Relaxed structures from a DFT study of P substituting for Al at the coincidence interface of RuAl(110) with Si-terminated 3C-SiC(111)

They can include metastable forms and reference structures, such as a clean host or a free molecule. Learned potentials proposed many of the starting structures, and made any amorphous part.

A periodic cell (Al77C80PRu78Si80), relaxed in r2SCAN with the first 66 atoms held:
316
Lattice="-8.9482 8.4365 0 -5.9655 -12.6547 0 -0.5415 -0.1772 22.9711" pbc="T T T"
Si -8.289 -10.577 20.204
Si -5.266 -9.76 20.234
Si -10.53 -8.459 20.198
Si -4.512 -6.818 20.2
Si -12.781 -6.377 20.186
Si -9.772 -5.571 20.23
Si -6.78 -4.674 20.187
Si -14.988 -4.277 20.176
Si -3.815 -3.89 20.176
Si -11.979 -3.455 20.225
Si -9.026 -2.583 20.207
Si -6.049 -1.75 20.206
Si -3.044 -0.958 20.249
Si -11.249 -0.465 20.199
Si -8.294 0.38 20.213
Si -5.274 1.254 20.211
Si -10.504 2.497 20.154
Si -7.533 3.328 20.23
Si -9.776 5.386 20.202
Si -7.515 -7.658 20.253
C -7.003 -9.369 20.807
C -9.242 -7.257 20.842
C -3.278 -5.556 20.793
C -11.516 -5.171 20.834
C -8.513 -4.281 20.769
C -5.529 -3.414 20.829
C -2.553 -2.675 20.818
C -10.742 -2.168 20.755
C -12.961 -0.067 20.777
C -10.011 0.809 20.804
C -7.011 1.589 20.839
C -9.258 3.713 20.79
C -6.299 4.602 20.774
C -8.579 6.693 20.828
C -6.235 -6.356 20.936
C -13.73 -3.068 20.883
C -7.768 -1.312 20.882
C -4.812 -0.457 20.858
C -1.851 0.372 20.894
C -4.04 2.533 20.858
Ru -6.372 -0.106 22.499
Ru -6.388 -4.475 22.636
Ru -15.377 -4.432 22.608
Ru -3.488 -0.151 22.619
Ru -9.481 -8.559 22.699
Ru -6.478 -8.618 22.744
Ru -3.326 -4.41 22.695
Ru -9.369 -4.341 22.678
Ru -9.439 -0.077 22.74
Al -11.008 1.851 22.734
Al -10.937 -6.439 22.801
Ru -12.351 -4.352 22.76
Al -4.968 -2.362 22.795
Al -2.024 -2.256 22.817
Al -10.909 -2.214 22.808
Al -7.884 -2.237 22.832
Al -7.847 1.945 22.787
Ru -6.439 4.141 22.818
Al -7.944 6.161 22.79
Al -7.885 -10.7 22.891
Al -7.975 -6.51 22.857
Al -4.991 -6.472 22.894
Al -13.923 -2.303 22.874
Ru -12.575 -0.149 22.872
Al -4.851 2.02 22.853
Ru -9.382 3.953 22.886
Al -7.37 -4.184 1.833
Al -4.389 -4.203 1.838
Ru -5.879 -2.085 1.837
Ru -8.899 2.182 1.823
Ru -8.884 6.32 1.837
Ru -5.905 -10.546 1.912
Al -10.32 -8.412 1.911
Al -7.416 -8.41 1.869
Ru -11.858 -6.305 1.898
Ru -8.898 -6.272 1.892
Ru -5.918 -6.303 1.932
Al -13.359 -4.203 1.903
Al -10.403 -4.17 1.913
Ru -11.873 -2.058 1.891
Ru -8.869 -2.086 1.86
Ru -2.932 -2.063 1.865
Al -10.33 0.02 1.907
Al -7.374 0.028 1.862
Al -4.42 0.02 1.854
Al -1.397 0.001 1.892
Ru -11.866 2.104 1.905
Ru -5.877 2.128 1.856
Ru -2.895 2.098 1.907
Al -4.481 -8.421 1.991
Al -7.347 4.247 1.995
Al -10.451 4.255 1.958
Al -7.372 -10.543 4.038
Ru -8.866 -8.424 4.003
Ru -5.932 -8.424 4.036
Al -10.373 -6.306 4.012
Al -7.398 -6.3 4.014
Al -4.411 -6.313 4.042
Ru -14.845 -4.212 4
Ru -11.878 -4.2 4.002
Ru -8.875 -4.188 3.972
Ru -5.888 -4.19 3.963
Ru -2.944 -4.198 4.007
Al -13.361 -2.085 4.038
Al -10.381 -2.079 3.997
Al -7.383 -2.079 3.984
Al -4.396 -2.081 4.004
Al -1.427 -2.095 4.003
Ru -11.863 0.031 4.018
Ru -8.877 0.036 3.979
Ru -5.896 0.021 3.962
Ru -2.908 0.013 3.993
Al -10.369 2.136 4.016
Al -7.411 2.134 3.979
Al -4.402 2.122 4.009
Ru -8.895 4.238 4.01
Ru -5.875 4.232 4.011
Al -7.405 6.336 3.996
Al -10.366 -8.424 6.12
Al -4.412 -8.41 6.119
Ru -11.889 -6.314 6.105
Ru -8.865 -6.318 6.108
Al -13.372 -4.194 6.11
Al -10.371 -4.198 6.056
Al -7.39 -4.194 6.056
Al -4.409 -4.203 6.114
Ru -11.865 -2.075 6.147
Ru -8.897 -2.08 6.092
Ru -5.888 -2.101 6.098
Al -10.376 0.033 6.104
Al -7.391 0.021 6.075
Al -4.4 0.007 6.072
Al -1.418 0.01 6.119
Ru -8.89 2.146 6.147
Ru -5.922 2.13 6.088
Ru -2.903 2.112 6.121
Al -10.384 4.238 6.116
Al -7.383 4.235 6.098
Ru -8.887 6.335 6.148
Ru -5.893 -10.527 6.174
Al -7.406 -8.432 6.152
Ru -5.911 -6.316 6.154
Ru -2.899 -2.098 6.155
Ru -11.862 2.146 6.154
Al -10.356 -6.275 8.112
Ru -8.89 -4.203 8.143
Al -7.407 -2.093 8.127
Al -4.44 2.065 8.084
Ru -5.936 -4.25 8.196
Ru -14.852 -4.232 8.248
Ru -11.842 -4.196 8.173
Al -10.384 -2.05 8.237
Al -4.396 -2.134 8.239
Ru -5.876 -0.011 8.159
Ru -2.928 -0.034 8.25
Ru -11.877 0.086 8.248
Ru -8.878 0.051 8.197
Al -7.362 2.137 8.241
Ru -8.861 4.26 8.232
Al -7.398 -10.544 8.253
Ru -8.942 -8.445 8.303
Ru -5.902 -8.383 8.256
Al -7.436 -6.344 8.287
Al -4.417 -6.297 8.295
Ru -2.902 -4.192 8.272
Al -13.324 -2.074 8.284
Al -1.415 -2.095 8.341
Al -10.36 2.147 8.317
Ru -5.875 4.252 8.276
Al -7.389 6.367 8.278
Al -7.356 -8.511 10.232
P -10.449 -8.436 10.2
Al -7.519 -4.221 10.185
Al -4.51 -4.205 10.158
Al -13.23 -4.132 10.189
Al -10.314 -4.116 10.199
Al -7.293 0.041 10.188
Al -10.387 0.073 10.232
Al -10.269 4.206 10.222
Al -7.425 4.278 10.229
Al -4.416 -8.448 10.286
Ru -11.788 -6.369 10.327
Ru -8.831 -2.062 10.292
Ru -5.984 -2.114 10.257
Al -4.45 -0.098 10.275
Al -1.495 0.052 10.262
Ru -5.722 2.139 10.312
Ru -3.002 2.155 10.328
Ru -5.873 -10.566 10.376
Ru -9.084 -6.377 10.359
Ru -11.801 -2.062 10.458
Ru -8.769 2.079 10.531
Ru -11.964 2.21 10.643
Ru -6.078 -6.288 10.817
Ru -2.888 -2.295 10.849
Ru -8.808 6.535 10.769
Si -12.728 -6.377 12.537
Si -10.403 2.405 12.529
Si -8.292 -10.534 12.587
Si -5.364 -9.772 12.588
Si -4.507 -6.827 12.606
Si -9.753 -5.508 12.572
Si -15.004 -4.184 12.614
Si -3.852 -3.777 12.648
Si -11.999 -3.296 12.62
Si -9.044 -2.539 12.621
Si -6.073 -1.653 12.574
Si -11.319 -0.583 12.636
Si -5.362 1.331 12.605
Si -7.614 3.245 12.61
Si -10.557 -8.485 12.659
Si -7.588 -7.575 12.653
Si -6.783 -4.622 12.675
Si -3.121 -0.772 12.697
Si -8.339 0.479 12.652
Si -9.808 5.437 12.659
C -3.28 -5.505 13.131
C -6.284 -6.347 13.202
C -11.511 -5.06 13.199
C -2.586 -2.516 13.21
C -6.337 4.575 13.225
C -8.521 6.723 13.162
C -7.072 -9.273 13.286
C -9.318 -7.207 13.28
C -8.524 -4.242 13.278
C -5.554 -3.365 13.29
C -13.75 -2.986 13.315
C -7.796 -1.25 13.268
C -4.844 -0.381 13.281
C -13.042 -0.074 13.273
C -1.822 0.428 13.28
C -10.08 0.743 13.308
C -4.066 2.522 13.314
C -9.319 3.762 13.293
C -10.732 -2.17 13.406
C -7.063 1.649 13.377
Si -3.299 -5.538 15.104
Si -11.52 -5.089 15.121
Si -6.314 4.592 15.137
Si -8.537 6.708 15.124
Si -7.061 -9.296 15.171
Si -9.295 -7.208 15.177
Si -6.287 -6.368 15.153
Si -8.535 -4.247 15.165
Si -5.56 -3.39 15.167
Si -13.761 -2.986 15.179
Si -2.596 -2.546 15.158
Si -10.761 -2.155 15.231
Si -7.798 -1.277 15.165
Si -4.829 -0.415 15.169
Si -13.024 -0.057 15.16
Si -1.828 0.41 15.171
Si -10.045 0.778 15.177
Si -7.053 1.657 15.213
Si -4.063 2.512 15.192
Si -9.303 3.754 15.162
C -5.037 -5.105 15.735
C -11.043 4.187 15.746
C -6.549 -10.993 15.797
C -8.78 -8.886 15.824
C -5.8 -8.052 15.792
C -11.036 -6.785 15.765
C -8.024 -5.95 15.773
C -13.265 -4.693 15.762
C -10.267 -3.86 15.818
C -7.286 -2.982 15.79
C -4.313 -2.123 15.779
C -12.512 -1.736 15.815
C -1.327 -1.305 15.755
C -9.518 -0.888 15.831
C -6.547 -0.033 15.829
C -3.558 0.812 15.811
C -11.781 1.22 15.767
C -8.803 2.065 15.798
C -5.801 2.923 15.811
C -8.048 5.019 15.76
Si -6.546 -10.997 17.685
Si -8.779 -8.886 17.709
Si -5.791 -8.064 17.697
Si -11.03 -6.793 17.67
Si -8.025 -5.957 17.685
Si -5.042 -5.115 17.651
Si -13.259 -4.691 17.665
Si -10.269 -3.854 17.704
Si -7.286 -2.99 17.68
Si -4.31 -2.146 17.682
Si -12.504 -1.736 17.697
Si -1.328 -1.319 17.676
Si -9.519 -0.885 17.697
Si -6.544 -0.032 17.707
Si -3.559 0.808 17.7
Si -11.769 1.212 17.665
Si -8.784 2.059 17.681
Si -5.795 2.925 17.689
Si -11.033 4.171 17.657
Si -8.042 5.006 17.67
C -8.276 -10.592 18.322
C -5.286 -9.766 18.321
C -10.516 -8.47 18.301
C -7.511 -7.632 18.338
C -4.549 -6.796 18.3
C -12.774 -6.378 18.29
C -9.767 -5.551 18.318
C -6.77 -4.695 18.285
C -15.004 -4.264 18.29
C -3.814 -3.845 18.275
C -12.015 -3.442 18.312
C -9.007 -2.581 18.314
C -6.037 -1.73 18.319
C -3.062 -0.896 18.332
C -11.254 -0.47 18.292
C -8.275 0.372 18.323
C -5.285 1.234 18.324
C -10.524 2.477 18.27
C -7.532 3.312 18.308
C -9.777 5.424 18.285

A periodic cell (Al77C80PRu78Si80), relaxed in r2SCAN with the first 66 atoms held:
316
Lattice="-8.9482 8.4365 0 -5.9655 -12.6547 0 -0.5415 -0.1772 22.9711" pbc="T T T"
Si -8.289 -10.577 20.204
Si -5.266 -9.76 20.234
Si -10.53 -8.459 20.198
Si -4.512 -6.818 20.2
Si -12.781 -6.377 20.186
Si -9.772 -5.571 20.23
Si -6.78 -4.674 20.187
Si -14.988 -4.277 20.176
Si -3.815 -3.89 20.176
Si -11.979 -3.455 20.225
Si -9.026 -2.583 20.207
Si -6.049 -1.75 20.206
Si -3.044 -0.958 20.249
Si -11.249 -0.465 20.199
Si -8.294 0.38 20.213
Si -5.274 1.254 20.211
Si -10.504 2.497 20.154
Si -7.533 3.328 20.23
Si -9.776 5.386 20.202
Si -7.515 -7.658 20.253
C -7.003 -9.369 20.807
C -9.242 -7.257 20.842
C -3.278 -5.556 20.793
C -11.516 -5.171 20.834
C -8.513 -4.281 20.769
C -5.529 -3.414 20.829
C -2.553 -2.675 20.818
C -10.742 -2.168 20.755
C -12.961 -0.067 20.777
C -10.011 0.809 20.804
C -7.011 1.589 20.839
C -9.258 3.713 20.79
C -6.299 4.602 20.774
C -8.579 6.693 20.828
C -6.235 -6.356 20.936
C -13.73 -3.068 20.883
C -7.768 -1.312 20.882
C -4.812 -0.457 20.858
C -1.851 0.372 20.894
C -4.04 2.533 20.858
Ru -6.372 -0.106 22.499
Ru -6.388 -4.475 22.636
Ru -15.377 -4.432 22.608
Ru -3.488 -0.151 22.619
Ru -9.481 -8.559 22.699
Ru -6.478 -8.618 22.744
Ru -3.326 -4.41 22.695
Ru -9.369 -4.341 22.678
Ru -9.439 -0.077 22.74
Al -11.008 1.851 22.734
Al -10.937 -6.439 22.801
Ru -12.351 -4.352 22.76
Al -4.968 -2.362 22.795
Al -2.024 -2.256 22.817
Al -10.909 -2.214 22.808
Al -7.884 -2.237 22.832
Al -7.847 1.945 22.787
Ru -6.439 4.141 22.818
Al -7.944 6.161 22.79
Al -7.885 -10.7 22.891
Al -7.975 -6.51 22.857
Al -4.991 -6.472 22.894
Al -13.923 -2.303 22.874
Ru -12.575 -0.149 22.872
Al -4.851 2.02 22.853
Ru -9.382 3.953 22.886
Al -7.37 -4.18 1.831
Al -4.39 -4.2 1.838
Ru -5.88 -2.081 1.834
Ru -8.901 2.187 1.819
Ru -8.886 6.325 1.836
Ru -5.905 -10.542 1.912
Al -10.321 -8.406 1.906
Al -7.415 -8.405 1.864
Ru -11.859 -6.299 1.897
Ru -8.898 -6.266 1.89
Ru -5.918 -6.298 1.932
Al -13.359 -4.199 1.9
Al -10.404 -4.166 1.911
Ru -11.874 -2.054 1.888
Ru -8.87 -2.081 1.857
Ru -2.933 -2.059 1.862
Al -10.332 0.025 1.905
Al -7.376 0.033 1.858
Al -4.423 0.024 1.85
Al -1.395 0.005 1.886
Ru -11.869 2.109 1.904
Ru -5.879 2.133 1.854
Ru -2.894 2.101 1.906
Al -4.478 -8.415 1.986
Al -10.455 4.26 1.956
Al -7.352 4.254 1.99
Al -7.372 -10.533 4.039
Ru -8.865 -8.415 3.991
Ru -5.927 -8.414 4.024
Al -10.374 -6.295 4.01
Al -7.399 -6.289 4.018
Al -4.413 -6.302 4.043
Ru -14.845 -4.204 3.995
Ru -11.88 -4.19 4
Ru -8.878 -4.176 3.969
Ru -5.891 -4.179 3.962
Ru -2.949 -4.188 4.007
Al -13.36 -2.076 4.039
Al -10.389 -2.068 3.988
Al -7.385 -2.068 3.979
Al -4.397 -2.071 3.997
Al -1.429 -2.087 4.004
Ru -11.866 0.04 4.019
Ru -8.879 0.047 3.975
Ru -5.901 0.031 3.957
Ru -2.907 0.02 3.981
Al -10.378 2.145 4.008
Al -7.413 2.145 3.979
Al -4.401 2.131 4.002
Ru -8.903 4.247 4.003
Ru -5.88 4.243 3.997
Al -7.406 6.344 3.995
Al -10.369 -8.411 6.078
Al -7.383 -8.413 6.115
Al -4.421 -8.394 6.116
Ru -11.888 -6.292 6.103
Ru -8.873 -6.291 6.105
Al -13.372 -4.181 6.106
Al -10.375 -4.181 6.059
Al -7.394 -4.174 6.053
Al -4.413 -4.187 6.12
Ru -8.913 -2.056 6.079
Ru -5.884 -2.077 6.088
Al -10.377 0.05 6.105
Al -7.402 0.039 6.08
Al -4.396 0.023 6.054
Al -1.417 0.019 6.104
Ru -5.909 2.131 6.078
Ru -2.907 2.117 6.117
Ru -8.91 2.152 6.131
Al -7.402 4.241 6.068
Al -10.391 4.251 6.122
Ru -8.887 6.347 6.147
Ru -5.893 -10.517 6.17
Ru -5.91 -6.289 6.157
Ru -11.866 -2.058 6.153
Ru -2.905 -2.087 6.157
Ru -11.868 2.16 6.158
Ru -8.898 -4.186 8.145
Al -7.431 -2.11 8.054
Al -4.44 2.129 8.13
Al -7.398 -10.533 8.247
Ru -8.885 -8.417 8.169
Al -10.362 -6.304 8.151
Ru -14.855 -4.221 8.238
Ru -11.845 -4.18 8.173
Ru -5.943 -4.209 8.21
Al -4.414 -2.113 8.246
Al -10.378 -2.028 8.247
Ru -5.896 0.014 8.18
Ru -2.933 -0.024 8.22
Ru -11.876 0.106 8.242
Al -7.387 2.181 8.162
Ru -8.87 4.273 8.241
Ru -5.927 4.261 8.162
Ru -5.899 -8.366 8.258
Al -7.423 -6.309 8.282
Al -4.428 -6.272 8.303
Ru -2.916 -4.178 8.29
Al -13.329 -2.058 8.287
Al -1.422 -2.089 8.339
Ru -8.846 0.069 8.271
Al -10.361 2.163 8.315
Al -7.394 6.381 8.286
P -7.277 0.092 10.045
Al -10.419 -8.449 10.118
Al -7.441 -8.486 10.195
Al -7.511 -4.162 10.196
Al -13.257 -4.12 10.186
Al -10.3 -4.054 10.199
Al -4.563 -4.15 10.179
Ru -6.072 -1.958 10.242
Al -1.474 0.052 10.247
Al -10.249 4.214 10.227
Al -7.349 4.251 10.209
Al -4.431 -8.423 10.284
Ru -11.807 -6.3 10.349
Ru -8.798 -1.971 10.298
Al -4.36 -0.098 10.276
Al -10.473 0.102 10.255
Ru -5.816 1.991 10.314
Ru -2.985 2.115 10.333
Ru -5.885 -10.537 10.371
Ru -9.058 -6.285 10.368
Ru -11.813 -2.052 10.454
Ru -8.73 1.98 10.524
Ru -11.96 2.275 10.673
Ru -6.076 -6.274 10.825
Ru -2.919 -2.289 10.842
Ru -8.83 6.509 10.758
Si -10.402 2.391 12.536
Si -8.297 -10.544 12.596
Si -5.363 -9.777 12.587
Si -4.511 -6.836 12.614
Si -12.732 -6.392 12.552
Si -9.748 -5.512 12.576
Si -15.006 -4.198 12.618
Si -11.997 -3.305 12.615
Si -9.035 -2.535 12.618
Si -6.057 -1.684 12.593
Si -11.321 -0.594 12.643
Si -5.343 1.317 12.62
Si -7.6 3.24 12.612
Si -10.555 -8.493 12.674
Si -7.589 -7.585 12.656
Si -6.783 -4.637 12.681
Si -3.844 -3.797 12.656
Si -3.113 -0.784 12.702
Si -8.333 0.464 12.655
Si -9.801 5.424 12.662
C -3.277 -5.521 13.138
C -6.283 -6.359 13.208
C -11.509 -5.069 13.197
C -2.58 -2.532 13.21
C -6.341 4.568 13.25
C -8.521 6.713 13.168
C -7.071 -9.283 13.287
C -9.31 -7.208 13.295
C -8.521 -4.24 13.281
C -5.546 -3.385 13.298
C -13.749 -2.996 13.309
C -7.784 -1.252 13.265
C -4.837 -0.399 13.286
C -13.042 -0.083 13.277
C -1.819 0.416 13.289
C -10.076 0.73 13.312
C -4.063 2.505 13.339
C -9.312 3.745 13.288
C -10.727 -2.18 13.403
C -7.057 1.635 13.37
Si -3.297 -5.548 15.109
Si -11.518 -5.097 15.122
Si -6.316 4.586 15.149
Si -8.538 6.701 15.13
Si -7.06 -9.303 15.172
Si -9.291 -7.211 15.184
Si -6.286 -6.375 15.158
Si -8.533 -4.249 15.167
Si -5.555 -3.402 15.173
Si -13.759 -2.993 15.176
Si -2.594 -2.554 15.16
Si -10.758 -2.163 15.229
Si -7.793 -1.282 15.164
Si -4.825 -0.424 15.176
Si -13.024 -0.064 15.162
Si -1.826 0.402 15.177
Si -10.042 0.77 15.18
Si -7.05 1.648 15.212
Si -4.06 2.502 15.205
Si -9.299 3.745 15.162
C -5.034 -5.114 15.74
C -11.039 4.178 15.746
C -6.546 -11 15.798
C -8.778 -8.891 15.829
C -5.798 -8.059 15.795
C -11.034 -6.79 15.77
C -8.02 -5.952 15.778
C -13.263 -4.699 15.762
C -10.266 -3.866 15.818
C -7.282 -2.986 15.792
C -4.31 -2.132 15.784
C -12.509 -1.743 15.813
C -1.326 -1.313 15.76
C -9.514 -0.896 15.83
C -6.543 -0.039 15.832
C -3.555 0.802 15.82
C -11.778 1.212 15.77
C -8.8 2.057 15.797
C -5.802 2.914 15.816
C -8.05 5.012 15.767
Si -6.544 -11.001 17.686
Si -8.777 -8.889 17.712
Si -5.79 -8.068 17.699
Si -11.029 -6.796 17.672
Si -8.023 -5.959 17.688
Si -5.04 -5.12 17.654
Si -13.258 -4.694 17.665
Si -10.268 -3.858 17.704
Si -7.284 -2.993 17.681
Si -4.308 -2.151 17.685
Si -12.502 -1.74 17.696
Si -1.327 -1.323 17.679
Si -9.518 -0.889 17.697
Si -6.542 -0.036 17.709
Si -3.557 0.802 17.705
Si -11.767 1.207 17.666
Si -8.782 2.055 17.681
Si -5.796 2.92 17.692
Si -11.031 4.167 17.658
Si -8.043 5.002 17.673
C -8.275 -10.595 18.323
C -5.284 -9.77 18.321
C -10.515 -8.474 18.302
C -7.509 -7.634 18.34
C -4.547 -6.8 18.302
C -12.774 -6.381 18.291
C -9.766 -5.554 18.319
C -6.768 -4.697 18.287
C -15.003 -4.267 18.29
C -3.812 -3.849 18.276
C -12.014 -3.445 18.312
C -9.006 -2.585 18.314
C -6.035 -1.733 18.32
C -3.061 -0.9 18.335
C -11.252 -0.474 18.292
C -8.274 0.369 18.323
C -5.284 1.23 18.326
C -10.522 2.473 18.27
C -7.532 3.309 18.31
C -9.777 5.42 18.287
